Relaxed surfaces of ReOsRu (Cmcm)

Miller indices refer to the conventional cell with roughly a = 5.5 Å, b = 9.5 Å, c = 12.9 Å. A slab's termination, or an adsorbate's site, needn't be the most stable one. Unless it was free, the lattice is the bulk crystal's, which may come from another functional.

A (001) slab (8 Os, 8 Re and 8 Ru atoms), relaxed in r2SCAN:
24
Lattice="5.4753 0 0 -2.7377 4.741 0 0 0 25.3385" pbc="T T F"
Ru -1.363 3.935 7.325
Ru 1.363 3.935 7.325
Os 0 1.579 7.354
Re 2.738 1.585 7.375
Os 1.371 0.803 9.412
Os 4.104 0.803 9.412
Re 0 3.158 9.406
Re 2.738 3.155 9.386
Os 0 1.588 11.59
Re 2.738 1.579 11.605
Ru -1.364 3.942 11.579
Ru 1.364 3.942 11.579
Re 0 3.162 13.734
Os 2.738 3.153 13.749
Ru 1.373 0.799 13.759
Ru 4.102 0.799 13.759
Re 2.738 1.583 15.932
Os -1.366 3.938 15.926
Os 1.366 3.938 15.926
Re 0 1.586 15.952
Ru 1.374 0.806 18.013
Ru 4.101 0.806 18.013
Re 0 3.156 17.963
Os 2.738 3.162 17.984

A (010) slab (24 Os, 24 Re and 24 Ru atoms), relaxed in r2SCAN:
72
Lattice="5.4753 0 0 0 12.9767 0 0 0 27.1367" pbc="T T F"
Ru 1.366 7.569 7.344
Ru 4.109 7.569 7.344
Ru 1.366 11.896 7.344
Ru 4.109 11.896 7.344
Os 1.361 3.244 7.357
Os 4.114 3.244 7.357
Re 0 9.733 8.045
Os 0 1.089 8.05
Re 2.738 1.097 8.069
Os 0 5.399 8.05
Re 2.738 5.391 8.069
Re 2.738 9.733 8.067
Re 0 3.244 9.605
Re 2.738 3.244 9.612
Re 0 7.593 9.59
Os 2.738 7.579 9.592
Re 0 11.872 9.59
Os 2.738 11.886 9.592
Ru 1.369 1.08 10.371
Ru 4.107 1.08 10.371
Ru 1.369 5.409 10.371
Ru 4.107 5.409 10.371
Os 1.375 9.733 10.38
Os 4.101 9.733 10.38
Os 1.371 3.244 12.007
Os 4.105 3.244 12.007
Ru 1.366 7.568 12.007
Ru 4.11 7.568 12.007
Ru 1.366 11.897 12.007
Ru 4.11 11.897 12.007
Re 0 1.093 12.8
Os 2.738 1.087 12.787
Re 0 5.395 12.8
Os 2.738 5.401 12.787
Re 0 9.733 12.791
Re 2.738 9.733 12.779
Re 2.738 3.244 14.345
Re 2.738 7.582 14.336
Re 2.738 11.883 14.336
Re 0 3.244 14.358
Os 0 7.575 14.35
Os 0 11.89 14.35
Ru 1.372 1.08 15.13
Ru 4.103 1.08 15.13
Ru 1.372 5.409 15.13
Ru 4.103 5.409 15.13
Os 1.367 9.733 15.13
Os 4.108 9.733 15.13
Os 1.363 3.244 16.756
Os 4.112 3.244 16.756
Ru 1.369 7.568 16.766
Ru 4.106 7.568 16.766
Ru 1.369 11.897 16.766
Ru 4.106 11.897 16.766
Os 0 1.09 17.545
Re 2.738 1.105 17.547
Os 0 5.398 17.545
Re 2.738 5.384 17.547
Re 0 9.733 17.525
Re 2.738 9.733 17.531
Re 0 3.244 19.069
Re 2.738 3.244 19.092
Re 0 7.585 19.067
Os 2.738 7.578 19.086
Re 0 11.88 19.067
Os 2.738 11.887 19.086
Ru 1.372 1.081 19.793
Ru 4.104 1.081 19.793
Ru 1.372 5.407 19.793
Ru 4.104 5.407 19.793
Os 1.377 9.733 19.78
Os 4.098 9.733 19.78

A (110) slab (24 Os, 24 Re and 24 Ru atoms), relaxed in r2SCAN:
72
Lattice="5.4746 0 0 0 12.9767 0 0 0 27.1819" pbc="T T F"
Os 1.369 1.075 7.397
Ru 4.105 1.092 7.362
Os 1.369 5.413 7.397
Ru 4.105 5.397 7.362
Re 1.394 9.733 7.365
Os 4.116 9.733 7.366
Os 2.696 3.244 8.06
Re 5.473 3.244 8.096
Re 0.002 7.583 8.099
Ru 2.706 7.577 8.067
Re 0.002 11.882 8.099
Ru 2.706 11.888 8.067
Ru 0.009 1.085 9.625
Re 2.724 1.097 9.61
Ru 0.009 5.403 9.625
Re 2.724 5.391 9.61
Os 0.03 9.733 9.634
Re 2.721 9.733 9.61
Re 1.357 3.244 10.401
Os 4.095 3.244 10.427
Os 1.372 7.574 10.402
Ru 4.097 7.572 10.42
Os 1.372 11.892 10.402
Ru 4.097 11.893 10.42
Ru 1.382 1.079 12.014
Os 4.097 1.087 12.029
Ru 1.382 5.409 12.014
Os 4.097 5.402 12.029
Os 1.382 9.733 12.006
Re 4.11 9.733 12.033
Re 2.74 3.244 12.821
Os 5.461 3.244 12.795
Re 2.748 7.582 12.823
Ru 5.463 7.57 12.804
Re 2.748 11.883 12.823
Ru 5.463 11.895 12.804
Ru 2.75 1.081 14.378
Re 5.465 1.094 14.358
Ru 2.75 5.407 14.378
Re 5.465 5.395 14.358
Os 2.751 9.733 14.386
Re 5.472 9.733 14.361
Re 4.103 3.244 15.149
Os 1.356 3.244 15.176
Ru 1.356 7.568 15.168
Os 4.116 7.575 15.153
Ru 1.356 11.897 15.168
Os 4.116 11.89 15.153
Os 1.366 1.085 16.78
Ru 4.116 1.084 16.762
Os 1.366 5.403 16.78
Ru 4.116 5.405 16.762
Re 1.381 9.733 16.781
Os 4.117 9.733 16.755
Os 2.708 3.244 17.548
Re 0.017 3.244 17.572
Re 0.014 7.585 17.571
Ru 2.729 7.574 17.557
Re 0.014 11.88 17.571
Ru 2.729 11.891 17.557
Ru 0.032 1.088 19.115
Re 2.736 1.095 19.083
Ru 0.032 5.4 19.115
Re 2.736 5.393 19.083
Os 0.042 9.733 19.122
Re 2.74 9.733 19.086
Re 1.344 3.244 19.816
Os 4.097 3.244 19.816
Os 1.369 7.563 19.785
Ru 4.107 7.58 19.82
Os 1.369 11.902 19.785
Ru 4.107 11.885 19.82
